Relaxed structures from a DFT study of a Si dangling bond (backed by two Si and one O) near the interface of SiO2 on Si(001)

They can include metastable forms and reference structures, such as a clean host or a free molecule. Learned potentials proposed many of the starting structures, and made any amorphous part.

A periodic cell (H11O172Si332, net moment 1 μB), relaxed in HSE06:
515
Lattice="12.1738 12.1738 0 -12.1738 12.1738 0 -0.3008 0.1299 29.8115" pbc="T T T"
O 0.971 8.331 0.034
O 0.971 20.504 0.034
O 5.983 6.082 0.133
Si -2.802 11.264 0.132
Si 9.372 11.264 0.132
O 5.983 18.256 0.133
O -8.349 13.551 0.253
O 3.824 13.55 0.253
Si 2.465 8.955 0.42
Si 2.465 21.129 0.42
O -1.739 10.117 0.514
O -1.739 22.291 0.514
Si 4.493 5.561 0.649
Si -9.902 13.098 0.569
Si 2.272 13.098 0.569
Si 4.492 17.735 0.649
Si -4.705 6.626 0.697
Si -0.445 7.686 0.656
Si -5.043 10.572 0.656
Si 7.131 10.572 0.656
Si -6.871 14.091 0.722
Si 5.303 14.09 0.722
Si -4.704 18.8 0.697
Si -0.445 19.86 0.656
Si -0.262 3.913 0.768
Si -0.261 16.087 0.768
Si -2.607 3.297 0.928
Si -2.607 15.471 0.928
O -2.304 12.504 1.022
O 9.87 12.505 1.022
Si -9.844 10.983 1.705
Si 2.33 10.983 1.705
Si 3.525 7.345 1.838
Si 3.524 19.519 1.837
Si -1.258 9.44 1.947
Si -1.258 21.614 1.947
Si 1.123 2.436 1.974
Si -0.068 5.878 2.007
Si -4.962 8.596 1.956
Si 7.212 8.596 1.956
Si -6.051 12.253 1.951
Si 6.123 12.253 1.951
Si 1.123 14.61 1.974
Si -0.068 18.052 2.007
Si -3.754 4.978 2.063
Si -7.346 15.915 2.079
Si 4.828 15.915 2.079
Si -3.754 17.152 2.063
Si -2.51 13.577 2.241
Si 9.664 13.577 2.241
Si 0.525 10.417 3.187
Si -7.993 11.56 3.165
Si 4.181 11.56 3.165
Si 0.526 22.591 3.187
Si 2.928 3.146 3.33
Si 1.773 6.645 3.275
Si -6.844 8.013 3.255
Si 5.33 8.013 3.255
Si 2.928 15.319 3.33
Si 1.773 18.819 3.275
Si -1.919 5.562 3.408
Si -3.127 9.097 3.352
Si 9.047 9.097 3.351
Si -5.528 16.463 3.425
Si 6.646 16.462 3.425
Si -1.919 17.736 3.409
Si -0.585 1.782 3.465
Si -4.363 12.864 3.457
Si 7.811 12.864 3.457
Si -0.585 13.955 3.466
Si 1.133 8.55 4.559
Si -7.417 9.805 4.644
Si 4.757 9.805 4.644
Si -8.622 13.398 4.573
Si 3.552 13.398 4.573
Si 1.133 20.724 4.559
Si -1.292 3.68 4.704
Si 2.37 4.921 4.735
Si -6.178 6.183 4.654
Si 5.996 6.183 4.654
Si -3.727 10.963 4.687
Si 8.447 10.963 4.687
Si -0.044 12.11 4.739
Si -1.292 15.854 4.704
Si 2.371 17.094 4.735
Si -0.044 24.284 4.739
Si -2.516 7.348 4.779
Si -4.965 14.661 4.802
Si 7.208 14.661 4.802
Si -2.516 19.522 4.779
Si 4.206 5.533 6.049
Si -0.644 7.975 6.032
Si 2.935 9.158 5.986
Si -5.576 10.37 6.024
Si 6.598 10.37 6.024
Si -10.388 12.787 6.027
Si 1.785 12.786 6.027
Si -6.839 14.011 6.029
Si 5.335 14.011 6.03
Si 4.206 17.706 6.05
Si -0.644 20.149 6.033
Si 2.936 21.332 5.987
Si -3.104 3.076 6.088
Si 0.525 4.309 6.055
Si -4.37 6.738 6.069
Si -1.909 11.559 6.06
Si 10.265 11.558 6.06
Si -3.104 15.251 6.088
Si 0.525 16.482 6.055
Si -4.37 18.913 6.07
Si 1.145 2.458 7.373
Si -3.742 4.906 7.419
Si -0.07 6.137 7.397
Si 3.57 7.355 7.386
Si -4.966 8.561 7.417
Si 7.207 8.561 7.418
Si -1.291 9.758 7.428
Si -9.813 10.969 7.388
Si 2.361 10.969 7.388
Si -6.186 12.198 7.384
Si 5.988 12.198 7.385
Si -2.503 13.406 7.404
Si 9.671 13.406 7.404
Si 1.146 14.631 7.373
Si -7.396 15.852 7.386
Si 4.779 15.853 7.387
Si -3.742 17.08 7.419
Si -0.07 18.31 7.397
Si 3.57 19.529 7.387
Si -1.291 21.932 7.428
Si -0.678 1.861 8.745
Si -4.35 12.814 8.736
Si 7.824 12.814 8.737
Si -0.678 14.035 8.745
Si -9.215 15.254 8.742
Si 2.958 15.254 8.742
Si -1.901 5.524 8.751
Si 1.755 6.727 8.751
Si -6.782 7.939 8.772
Si 5.39 7.939 8.773
Si -3.129 9.145 8.776
Si 0.533 10.398 8.762
Si -7.999 11.577 8.751
Si 4.174 11.576 8.751
Si -5.572 16.446 8.758
Si 6.603 16.447 8.76
Si -1.9 17.698 8.752
Si 1.755 18.901 8.752
Si -3.129 21.319 8.776
Si 0.533 22.572 8.762
Si -1.276 3.694 10.106
Si 2.372 4.9 10.111
Si -2.537 7.305 10.135
Si 1.123 8.55 10.091
Si -7.386 9.768 10.114
Si 4.785 9.768 10.116
Si -3.738 10.999 10.099
Si 8.436 10.999 10.1
Si -12.248 12.231 10.117
Si -0.075 12.231 10.117
Si -8.612 13.422 10.092
Si 3.562 13.422 10.092
Si -4.941 14.634 10.113
Si 7.233 14.634 10.113
Si -1.276 15.868 10.105
Si 2.373 17.073 10.111
Si -6.188 18.265 10.13
Si 5.988 18.266 10.132
Si -2.536 19.479 10.136
Si 1.123 20.724 10.092
Si 2.947 9.139 11.438
Si -6.782 14.022 11.443
Si 5.391 14.021 11.443
Si 2.95 21.311 11.435
Si -3.112 3.104 11.463
Si 0.568 4.276 11.469
Si 4.169 5.495 11.516
Si -4.358 6.676 11.506
Si -0.696 7.927 11.453
Si -5.563 10.399 11.457
Si 6.61 10.398 11.458
Si -1.915 11.629 11.452
Si 10.258 11.63 11.453
Si -10.428 12.838 11.479
Si 1.745 12.839 11.479
Si -3.112 15.277 11.462
Si 0.567 16.45 11.469
Si 4.17 17.668 11.516
Si -4.36 18.847 11.502
Si -0.696 20.104 11.455
Si -0.036 6.102 12.801
Si 3.529 7.347 12.845
Si -4.987 8.549 12.777
Si 7.184 8.545 12.774
Si -1.342 9.769 12.759
Si -9.838 10.961 12.756
Si 2.33 10.963 12.759
Si -6.176 12.226 12.821
Si 5.996 12.225 12.821
Si -2.495 13.473 12.816
Si 9.679 13.473 12.817
Si -7.37 15.813 12.845
Si 4.804 15.812 12.845
Si -0.035 18.277 12.801
Si 3.531 19.521 12.844
Si -1.342 21.946 12.762
Si 1.185 2.485 12.888
Si -3.73 4.862 12.915
Si 1.185 14.659 12.888
Si -3.731 17.035 12.913
Si -3.186 9.201 14.105
Si 8.985 9.196 14.102
Si 0.499 10.323 14.08
Si -8.033 11.555 14.117
Si 4.138 11.556 14.117
Si 0.506 22.496 14.077
Si -0.68 1.906 14.204
Si -1.819 5.509 14.177
Si 1.735 6.695 14.238
Si -6.801 7.979 14.152
Si 5.371 7.979 14.152
Si -4.346 12.926 14.155
Si 7.825 12.929 14.153
Si -0.68 14.077 14.205
Si -1.819 17.682 14.174
Si 1.736 18.869 14.237
Si -9.125 15.187 14.282
Si 3.048 15.188 14.283
Si -5.599 16.397 14.274
Si 6.575 16.396 14.275
Si -2.457 7.404 15.416
Si -3.804 11.067 15.423
Si 8.351 11.063 15.415
Si -0.101 12.151 15.407
Si -2.459 19.576 15.413
Si -0.089 24.33 15.403
Si -6.199 6.165 15.477
Si 1.052 8.543 15.546
Si -7.4 9.786 15.528
Si 4.769 9.785 15.528
Si -6.2 18.339 15.477
Si 1.056 20.718 15.544
Si -1.253 3.712 15.63
Si 2.5 4.895 15.593
Si -8.582 13.271 15.616
Si 3.589 13.272 15.616
Si -1.252 15.887 15.628
Si 2.5 17.07 15.595
Si -5.029 14.565 15.744
Si 7.144 14.564 15.745
Si -4.232 6.594 16.635
Si -4.233 18.771 16.634
Si -1.892 11.431 16.709
Si 10.274 11.441 16.677
Si -9.337 9.351 16.803
Si 2.833 9.352 16.803
Si -5.735 10.927 16.756
Si 6.43 10.928 16.759
Si -10.394 12.272 16.797
Si 1.775 12.272 16.794
Si -3.289 3.556 16.878
Si 0.682 4.317 16.921
Si -0.924 8.455 16.866
Si -3.289 15.735 16.877
Si 0.681 16.496 16.921
Si -0.923 20.629 16.86
Si 4.305 5.573 17.002
Si -6.642 13.214 16.991
Si 5.529 13.215 16.991
Si 4.306 17.747 17.002
O -3.883 5.068 17.106
O -3.883 17.245 17.107
O -1.436 9.95 17.233
O -1.443 22.131 17.204
O -9.847 10.816 17.304
O 2.323 10.818 17.304
O 0.4 5.764 17.607
O 0.393 17.944 17.604
H -7.381 16.52 17.699
H 4.793 16.52 17.698
O -4.325 7.63 17.891
H -2.136 12.311 17.882
O -4.327 19.808 17.889
O 3.083 8.42 18.14
O -5.295 10.156 18.149
O 3.085 20.593 18.14
O 1.054 3.333 18.168
O 6.873 10.158 18.151
O -10.901 12.928 18.195
O 1.266 12.934 18.19
O 1.052 15.513 18.17
O -2.96 3.112 18.419
O -0.833 7.834 18.372
O -2.955 15.291 18.418
O -0.837 20.017 18.37
Si 4.152 7.299 18.642
Si 4.154 19.473 18.642
Si -0.472 6.341 18.834
Si -5.141 8.68 18.797
Si 7.03 8.681 18.797
Si -0.475 18.523 18.833
Si 1.587 2.084 19.037
O -1.81 5.465 18.981
O -6.627 8.069 18.951
O 5.545 8.068 18.95
Si 1.585 14.261 19.034
O -1.812 17.647 18.985
Si -7.572 13.502 19.204
Si 4.6 13.502 19.204
O -8.977 14.353 19.235
O 3.195 14.354 19.232
Si -2.511 4.148 19.589
Si -2.51 16.327 19.59
O -7.863 12.013 19.816
O 4.308 12.013 19.816
O 3.725 6.718 20.121
O 3.727 18.893 20.121
O 0.396 6.334 20.173
O -4.336 8.833 20.184
O 7.836 8.832 20.184
O -6.546 14.281 20.186
O 5.626 14.28 20.187
O 0.397 18.518 20.17
O 0.78 1.976 20.436
O -3.769 4.641 20.445
O 0.779 14.151 20.434
O -3.77 16.815 20.444
O -1.418 3.405 20.477
O -1.417 15.583 20.477
H -10.05 11.002 20.618
H 2.121 11.003 20.62
O -6.094 17.909 20.802
O 6.081 17.909 20.801
H 2.405 7.952 21.066
O -3.454 11.146 21.137
O 8.719 11.145 21.136
Si -8.717 11.391 21.072
Si 3.454 11.392 21.073
O -1.588 13.048 21.137
O 10.587 13.045 21.137
O -4.177 13.635 21.096
O 7.996 13.634 21.096
H 2.406 20.13 21.069
Si -0.641 2.194 21.172
Si -0.641 14.371 21.172
Si 4.706 6.359 21.383
Si 4.708 18.533 21.382
Si -4.906 4.921 21.529
Si -4.054 9.697 21.521
Si 8.118 9.696 21.521
Si -5.628 14.194 21.513
Si 6.545 14.194 21.512
Si -4.907 17.095 21.529
Si 0.533 6.958 21.651
O 1.707 8.059 21.718
O -7.966 10.108 21.705
O 4.206 10.108 21.705
Si -3.061 12.612 21.661
Si 9.113 12.611 21.66
Si 0.534 19.136 21.65
O 1.708 20.236 21.72
O -0.851 7.664 22.059
O -5.459 15.688 22.103
O 6.714 15.687 22.102
O -0.851 19.842 22.058
O -7.129 7.7 22.203
O 5.043 7.701 22.202
O -8.828 12.531 22.219
O 3.345 12.532 22.22
O 4.006 5.235 22.302
O -5.453 9.807 22.305
O 6.718 9.807 22.304
O 4.008 17.409 22.302
O -2.985 9.022 22.503
O -2.988 21.195 22.503
O 0.792 5.7 22.632
Si -6.938 9.255 22.596
Si 5.234 9.255 22.596
O -6.319 13.255 22.645
O 5.854 13.255 22.646
O 0.792 17.876 22.629
O -0.402 2.654 22.703
O -0.401 14.83 22.703
O -4.405 5.815 22.782
O -4.405 17.99 22.782
O -2.205 4.571 23.207
Si -1.792 8.236 23.221
Si -7.842 13.316 23.22
Si 4.332 13.316 23.221
O -8.278 14.863 23.178
O 3.896 14.864 23.179
O -2.206 16.744 23.206
Si -1.793 20.412 23.221
O -3.13 12.704 23.276
O 9.043 12.702 23.275
Si 3.879 4.24 23.57
Si 3.879 16.414 23.57
Si -1.168 3.511 23.842
Si -1.167 15.686 23.841
Si -3.22 5.642 23.868
Si -3.22 17.816 23.868
O -2.445 7.034 24.093
O -2.444 19.208 24.092
Si 1.082 5.318 24.163
O -0.91 9.15 24.23
O -7.173 9.42 24.197
O 5 9.42 24.197
Si 1.082 17.494 24.16
O -0.912 21.326 24.23
O 2.462 4.517 24.274
O 2.461 16.693 24.272
O -0.867 12.418 24.483
O 11.306 12.418 24.483
Si -2.317 13.111 24.601
Si 9.856 13.11 24.6
O -2.064 2.523 24.746
O -0.08 4.326 24.713
O -7.934 12.637 24.694
O 4.24 12.637 24.695
O -2.063 14.697 24.747
O -0.08 16.503 24.711
O -7.129 16.702 24.661
O 5.045 16.703 24.66
O 1.147 6.669 25.027
O -10.476 11.999 24.981
O 1.698 11.998 24.981
O 1.147 18.845 25.024
O 4.804 7.057 25.16
O 4.804 19.231 25.16
O -3.768 5.11 25.283
O -3.768 17.284 25.282
Si -6.738 8.51 25.468
Si 5.436 8.51 25.468
O -5.115 8.504 25.635
O 7.058 8.504 25.634
Si -11.949 12.155 25.627
Si 0.225 12.154 25.627
Si -0.997 9.371 25.84
Si -9.087 12.282 25.774
Si 3.087 12.282 25.775
Si -0.998 21.546 25.84
Si 4.948 5.613 25.858
O -3.102 12.629 25.905
O 9.071 12.628 25.904
Si 4.948 17.787 25.858
O -2.584 9.415 26.122
O -2.584 21.589 26.123
O -0.245 10.742 26.302
O -0.245 22.916 26.303
Si 1.127 7.372 26.476
O 2.262 8.522 26.513
Si 1.127 19.547 26.474
O 2.262 20.697 26.513
O 0.322 1.304 26.598
O -0.301 8.129 26.631
Si -4.099 9.27 26.644
Si 8.075 9.27 26.644
O 0.322 13.477 26.598
O -0.301 20.303 26.63
O -8.869 11.009 26.739
O 3.305 11.009 26.739
O -9.261 13.568 26.75
O -5.89 17.903 26.742
O 6.284 17.903 26.742
Si -4.417 5.075 26.754
O 3.687 5.22 26.766
O -4.702 10.762 26.832
O 7.471 10.762 26.833
O 2.913 13.568 26.75
Si -4.417 17.249 26.754
O 3.687 17.394 26.766
O -7.362 8.988 26.887
O 4.812 8.988 26.887
Si -3.879 12.104 27.198
Si 8.294 12.104 27.198
O -4.704 15.733 27.211
O 7.469 15.733 27.211
Si -8.857 9.485 27.266
Si 3.317 9.485 27.266
Si -10.61 14.098 27.481
Si 1.564 14.098 27.481
O 1.756 3.545 27.637
O 1.4 6.201 27.579
O 1.755 15.719 27.637
O 1.4 18.374 27.577
Si 2.489 5.001 27.815
O -3.45 5.889 27.771
O -4.88 13.22 27.775
O 7.294 13.22 27.775
Si 2.488 17.175 27.814
O -3.449 18.063 27.771
O -4.006 8.479 28.047
O -4.007 20.653 28.047
O -2.841 11.733 28.379
O 9.332 11.733 28.378
Si -4.877 14.696 28.428
Si 7.296 14.696 28.428
Si -3.436 7.159 28.808
Si -3.436 19.332 28.808
O -9.165 9.391 28.854
O 3.009 9.391 28.854
O -10.887 13.389 28.911
O 1.286 13.389 28.911
H -0.167 4.276 29.169
H -6.133 10.487 29.228
H 6.041 10.487 29.228
H -0.166 16.451 29.169
O 3.174 5.172 29.275
O -1.911 7.428 29.348
O -6.271 14.769 29.265
O 5.903 14.769 29.265
O 3.173 17.347 29.274
O -1.911 19.602 29.348
O -3.612 14.995 29.379
O 8.561 14.994 29.379
